Relaxed surfaces of TaNZr (P4/mmm)

Miller indices refer to the conventional cell with roughly a = 3.3 Å, c = 19.8 Å. A slab's termination, or an adsorbate's site, needn't be the most stable one. Unless it was free, the lattice is the bulk crystal's, which may come from another functional.

A (001) slab (5 N, 5 Ta and 5 Zr atoms), relaxed in RPBE with the first 7 atoms held:
15
Lattice="3.3129 0 0 0 3.3129 0 0 0 32.6179" pbc="T T F"
N 1.656 1.656 6.235
Zr 0 0 6.397
N 0 0 8.489
Zr 1.656 1.656 8.622
Ta 0 0 10.675
Ta 1.656 1.656 12.23
Ta 0 0 13.926
Ta 1.656 1.656 15.625
Ta 0 0 17.191
N 0 0 19.293
Zr 1.656 1.656 19.347
Zr 0 0 21.532
N 1.656 1.656 21.641
Zr 1.656 1.656 23.755
N 0 0 23.922

A (001) slab (5 N, 5 Ta and 5 Zr atoms), relaxed in RPBE with the first 8 atoms held:
15
Lattice="3.3129 0 0 0 3.3129 0 0 0 32.6179" pbc="T T F"
N 0 0 6.214
Zr 1.656 1.656 6.379
N 1.656 1.656 8.499
Zr 0 0 8.603
N 0 0 10.813
Zr 1.656 1.656 10.816
Ta 0 0 12.94
Ta 1.656 1.656 14.495
Ta 0 0 16.197
Ta 1.656 1.656 17.892
Ta 0 0 19.471
Zr 1.656 1.656 21.52
N 0 0 21.656
Zr 0 0 23.746
N 1.656 1.656 23.907

A (001) slab with CO added as an adsorbate (1 C, 20 N, 1 O, 20 Ta and 20 Zr atoms), relaxed in RPBE with the first 28 atoms held:
62
Lattice="6.6258 0 0 0 6.6258 0 0 0 32.6179" pbc="T T F"
N 1.656 1.656 6.235
N 4.969 1.656 6.235
N 1.656 4.969 6.235
N 4.969 4.969 6.235
Zr 0 0 6.397
Zr 3.313 0 6.397
Zr 0 3.313 6.397
Zr 3.313 3.313 6.397
N 0 0 8.489
N 3.313 0 8.489
N 0 3.313 8.489
N 3.313 3.313 8.489
Zr 1.656 1.656 8.622
Zr 4.969 1.656 8.622
Zr 1.656 4.969 8.622
Zr 4.969 4.969 8.622
Ta 0 0 10.675
Ta 3.313 0 10.675
Ta 0 3.313 10.675
Ta 3.313 3.313 10.675
Ta 1.656 1.656 12.23
Ta 4.969 1.656 12.23
Ta 1.656 4.969 12.23
Ta 4.969 4.969 12.23
Ta 0 0 13.926
Ta 3.313 0 13.926
Ta 0 3.313 13.926
Ta 3.313 3.313 13.926
Ta 1.656 1.656 15.641
Ta 4.969 1.656 15.629
Ta 1.656 4.969 15.629
Ta 4.969 4.969 15.618
Ta 3.32 3.32 17.199
Ta 6.618 3.32 17.199
Ta 3.32 6.618 17.199
Ta 6.618 6.618 17.199
Zr 1.656 1.656 19.324
Zr 4.969 1.656 19.328
N 0 3.313 19.319
N 3.313 3.313 19.319
Zr 1.656 4.968 19.328
Zr 4.969 4.969 19.332
N -0.001 6.625 19.319
N 3.313 6.625 19.319
Zr 0.033 0.032 21.556
Zr 3.28 0.032 21.556
N 1.656 1.656 21.599
Zr 0.033 3.279 21.555
Zr 3.28 3.279 21.555
N 4.969 4.969 21.642
N 4.969 1.655 21.665
N 1.656 4.968 21.665
Zr 4.969 1.656 23.786
Zr 1.656 4.968 23.786
Zr 4.969 4.967 23.752
Zr 1.656 1.654 23.897
N 3.345 3.345 23.896
N 6.594 3.345 23.896
N 3.347 6.592 23.896
N 6.592 6.592 23.896
C 1.656 1.622 26.224
O 1.656 1.59 27.387

A (001) slab with CO added as an adsorbate (1 C, 20 N, 1 O, 20 Ta and 20 Zr atoms), relaxed in RPBE with the first 32 atoms held:
62
Lattice="6.6258 0 0 0 6.6258 0 0 0 32.6179" pbc="T T F"
N 0 0 6.214
N 3.313 0 6.214
N 0 3.313 6.214
N 3.313 3.313 6.214
Zr 1.656 1.656 6.379
Zr 4.969 1.656 6.379
Zr 1.656 4.969 6.379
Zr 4.969 4.969 6.379
N 1.656 1.656 8.499
N 4.969 1.656 8.499
N 1.656 4.969 8.499
N 4.969 4.969 8.499
Zr 0 0 8.603
Zr 3.313 0 8.603
Zr 0 3.313 8.603
Zr 3.313 3.313 8.603
N 0 0 10.813
N 3.313 0 10.813
Zr 1.656 1.656 10.816
Zr 4.969 1.656 10.816
N 0 3.313 10.813
N 3.313 3.313 10.813
Zr 1.656 4.969 10.816
Zr 4.969 4.969 10.816
Ta 0 0 12.94
Ta 3.313 0 12.94
Ta 0 3.313 12.94
Ta 3.313 3.313 12.94
Ta 1.656 1.656 14.495
Ta 4.969 1.656 14.495
Ta 1.656 4.969 14.495
Ta 4.969 4.969 14.495
Ta 0 0 16.201
Ta 3.313 0 16.198
Ta 0 3.313 16.198
Ta 3.313 3.313 16.195
Ta 1.659 1.659 17.905
Ta 4.967 1.659 17.905
Ta 1.659 4.967 17.905
Ta 4.967 4.967 17.905
Ta 0 0 19.49
Ta 3.313 0 19.489
Ta 0 3.313 19.489
Ta 3.313 3.313 19.489
N 0.001 0 21.634
Zr 1.652 1.651 21.558
Zr 4.975 1.651 21.558
Zr 1.652 4.974 21.559
Zr 4.975 4.974 21.558
N 3.314 0 21.68
N 0.001 3.313 21.68
N 3.314 3.313 21.671
Zr 0.001 0 23.839
Zr 3.314 -0.001 23.772
Zr 0.001 3.313 23.772
Zr 3.314 3.312 23.764
N 1.676 1.675 23.902
N 4.952 1.675 23.902
N 1.676 4.95 23.901
N 4.951 4.95 23.902
C 0.012 6.604 26.235
O 0.023 6.583 27.39

A (001) slab with CO added as an adsorbate (1 C, 20 N, 1 O, 20 Ta and 20 Zr atoms), relaxed in RPBE with the first 28 atoms held:
62
Lattice="6.6258 0 0 0 6.6258 0 0 0 32.6179" pbc="T T F"
N 1.656 1.656 6.235
N 4.969 1.656 6.235
N 1.656 4.969 6.235
N 4.969 4.969 6.235
Zr 0 0 6.397
Zr 3.313 0 6.397
Zr 0 3.313 6.397
Zr 3.313 3.313 6.397
N 0 0 8.489
N 3.313 0 8.489
N 0 3.313 8.489
N 3.313 3.313 8.489
Zr 1.656 1.656 8.622
Zr 4.969 1.656 8.622
Zr 1.656 4.969 8.622
Zr 4.969 4.969 8.622
Ta 0 0 10.675
Ta 3.313 0 10.675
Ta 0 3.313 10.675
Ta 3.313 3.313 10.675
Ta 1.656 1.656 12.23
Ta 4.969 1.656 12.23
Ta 1.656 4.969 12.23
Ta 4.969 4.969 12.23
Ta 0 0 13.926
Ta 3.313 0 13.926
Ta 0 3.313 13.926
Ta 3.313 3.313 13.926
Ta 1.659 1.656 15.631
Ta 4.965 1.656 15.629
Ta 1.656 4.969 15.625
Ta 4.97 4.969 15.626
Ta 0.001 0.002 17.203
Ta 0.001 3.311 17.203
Ta 3.312 3.317 17.206
Ta 3.312 6.621 17.206
N 3.312 0.007 19.334
Zr 1.653 1.656 19.319
Zr 4.968 1.656 19.323
N 0.001 3.316 19.324
N 3.311 3.305 19.334
Zr 1.658 4.969 19.328
Zr 4.968 4.969 19.315
N 0.001 6.622 19.324
Zr 6.615 0.044 21.559
Zr 3.314 0.052 21.566
Zr 3.314 3.26 21.566
Zr 6.616 3.269 21.559
N 1.654 4.969 21.648
N 1.68 1.656 21.678
N 4.941 1.656 21.656
N 4.968 4.969 21.664
N 0.008 3.434 23.824
Zr 1.663 4.969 23.762
Zr 4.962 4.969 23.779
N 0.007 6.505 23.824
Zr 1.532 1.656 23.935
N 3.305 3.362 23.894
N 3.305 6.576 23.895
Zr 5.079 1.656 23.951
C 6.452 1.657 25.745
O 0.909 1.657 26.299
